Relaxed structures from a DFT study of In on Ir's site at the coherent twin boundary on (111) in Ir (Fm-3m)

They can include metastable forms and reference structures, such as a clean host or a free molecule. Learned potentials proposed many of the starting structures, and made any amorphous part.

A guest at one site (InIr191), relaxed in r2SCAN:
192
Lattice="8.1569 -4.7094 0 0 9.4187 0 0 0 35.5277" pbc="T T T"
Ir 4.078 -2.355 -0.003
Ir 6.778 -2.321 -0.003
In 0 0 -0.003
Ir 2.758 0 -0.003
Ir 5.438 0 -0.003
Ir 6.778 2.321 -0.003
Ir 1.379 2.388 -0.003
Ir 4.078 2.355 -0.003
Ir 0 4.709 -0.003
Ir 2.719 4.709 -0.003
Ir 5.399 4.709 -0.003
Ir 1.379 7.03 -0.003
Ir 5.446 -3.144 2.215
Ir 4.081 -0.787 2.223
Ir 6.798 -0.782 2.223
Ir 2.711 1.565 2.215
Ir 5.435 1.569 2.223
Ir 1.359 3.927 2.223
Ir 4.076 3.922 2.223
Ir 0 6.288 2.215
Ir 2.722 6.278 2.223
Ir 1.384 -0.799 2.263
Ir 0 1.598 2.263
Ir 6.773 3.911 2.263
Ir 5.443 -1.57 4.447
Ir 4.076 0.781 4.447
Ir 6.795 0.789 4.447
Ir 2.714 3.139 4.447
Ir 1.362 5.498 4.447
Ir 4.081 5.49 4.447
Ir 6.797 -3.924 4.451
Ir 2.728 -1.575 4.464
Ir 1.36 0.785 4.451
Ir 0 3.15 4.464
Ir 5.429 3.135 4.464
Ir 0 7.848 4.451
Ir 4.077 -2.354 6.652
Ir 6.796 -2.355 6.662
Ir 0 0 6.655
Ir 2.719 0.001 6.662
Ir 5.438 0 6.658
Ir 1.36 2.354 6.662
Ir 4.08 2.356 6.652
Ir 6.798 2.354 6.662
Ir 0 4.708 6.652
Ir 2.719 4.709 6.658
Ir 5.438 4.71 6.662
Ir 1.359 7.063 6.662
Ir 5.439 -3.14 8.884
Ir 1.36 -0.785 8.885
Ir 4.079 -0.785 8.887
Ir 6.798 -0.784 8.887
Ir 0 1.57 8.885
Ir 2.718 1.569 8.884
Ir 5.437 1.57 8.887
Ir 1.359 3.925 8.887
Ir 4.078 3.924 8.887
Ir 6.797 3.924 8.885
Ir 0 6.281 8.884
Ir 2.72 6.279 8.887
Ir 4.079 -2.355 11.112
Ir 6.798 -2.354 11.114
Ir 0 0 11.113
Ir 2.719 -0.001 11.114
Ir 5.438 0 11.112
Ir 1.359 2.355 11.114
Ir 4.078 2.355 11.112
Ir 6.797 2.355 11.114
Ir 0 4.71 11.112
Ir 2.719 4.709 11.112
Ir 5.438 4.708 11.114
Ir 1.36 7.064 11.114
Ir 6.797 -3.924 13.32
Ir 2.719 -1.57 13.321
Ir 5.437 -1.57 13.32
Ir 1.359 0.785 13.32
Ir 4.079 0.785 13.32
Ir 6.798 0.784 13.32
Ir 0 3.14 13.321
Ir 2.72 3.14 13.32
Ir 5.437 3.139 13.321
Ir 1.359 5.494 13.32
Ir 4.078 5.495 13.32
Ir 0 7.849 13.32
Ir 5.438 -3.14 15.542
Ir 1.36 -0.785 15.542
Ir 4.078 -0.785 15.542
Ir 6.798 -0.785 15.542
Ir 0 1.57 15.542
Ir 2.719 1.57 15.542
Ir 5.438 1.57 15.542
Ir 1.359 3.925 15.542
Ir 4.079 3.924 15.542
Ir 6.797 3.924 15.542
Ir 0 6.28 15.542
Ir 2.719 6.279 15.542
Ir 4.078 -2.355 17.76
Ir 6.797 -2.355 17.76
Ir 0 0 17.76
Ir 2.719 0 17.76
Ir 5.438 0 17.76
Ir 1.36 2.355 17.76
Ir 4.078 2.355 17.76
Ir 6.797 2.355 17.76
Ir 0 4.709 17.76
Ir 2.719 4.709 17.76
Ir 5.438 4.709 17.76
Ir 1.36 7.064 17.76
Ir 6.797 -3.924 19.979
Ir 2.719 -1.57 19.979
Ir 5.438 -1.57 19.979
Ir 1.36 0.785 19.979
Ir 4.078 0.785 19.979
Ir 6.798 0.785 19.979
Ir 0 3.139 19.979
Ir 2.719 3.139 19.979
Ir 5.438 3.14 19.979
Ir 1.359 5.494 19.979
Ir 4.079 5.495 19.979
Ir 0 7.849 19.979
Ir 5.437 -3.139 22.2
Ir 1.359 -0.785 22.201
Ir 4.079 -0.785 22.201
Ir 6.798 -0.784 22.201
Ir 0 1.57 22.201
Ir 2.719 1.57 22.2
Ir 5.437 1.57 22.201
Ir 1.359 3.925 22.201
Ir 4.078 3.924 22.201
Ir 6.797 3.924 22.201
Ir 0 6.279 22.2
Ir 2.72 6.279 22.201
Ir 4.078 -2.355 24.409
Ir 6.797 -2.355 24.407
Ir 0 0 24.407
Ir 2.719 0.001 24.407
Ir 5.438 0 24.409
Ir 1.36 2.354 24.407
Ir 4.079 2.355 24.409
Ir 6.798 2.354 24.407
Ir 0 4.709 24.409
Ir 2.719 4.709 24.409
Ir 5.438 4.71 24.407
Ir 1.359 7.063 24.407
Ir 6.797 -3.924 26.636
Ir 2.718 -1.569 26.637
Ir 5.437 -1.57 26.634
Ir 1.36 0.785 26.636
Ir 4.079 0.785 26.634
Ir 6.798 0.784 26.634
Ir 0 3.138 26.637
Ir 2.72 3.14 26.634
Ir 5.439 3.14 26.637
Ir 1.359 5.494 26.634
Ir 4.078 5.495 26.634
Ir 0 7.849 26.636
Ir 4.08 -2.356 28.869
Ir 6.798 -2.354 28.859
Ir 0 0 28.865
Ir 2.719 -0.001 28.859
Ir 5.438 0 28.863
Ir 1.359 2.355 28.859
Ir 4.077 2.354 28.869
Ir 6.796 2.355 28.859
Ir 0 4.711 28.869
Ir 2.719 4.709 28.863
Ir 5.438 4.708 28.859
Ir 1.36 7.064 28.859
Ir 5.429 -3.135 31.056
Ir 1.36 -0.785 31.07
Ir 4.076 -0.781 31.074
Ir 6.795 -0.789 31.074
Ir 0 1.571 31.07
Ir 2.728 1.575 31.056
Ir 5.443 1.57 31.074
Ir 1.362 3.92 31.074
Ir 4.081 3.928 31.074
Ir 6.797 3.924 31.07
Ir 0 6.269 31.056
Ir 2.714 6.279 31.074
Ir 6.773 -3.911 33.257
Ir 2.711 -1.565 33.306
Ir 5.435 -1.569 33.298
Ir 1.384 0.799 33.257
Ir 4.081 0.787 33.298
Ir 6.798 0.782 33.298
Ir 0 3.131 33.306
Ir 2.722 3.14 33.298
Ir 5.446 3.144 33.306
Ir 1.359 5.491 33.298
Ir 4.076 5.496 33.298
Ir 0 7.821 33.257
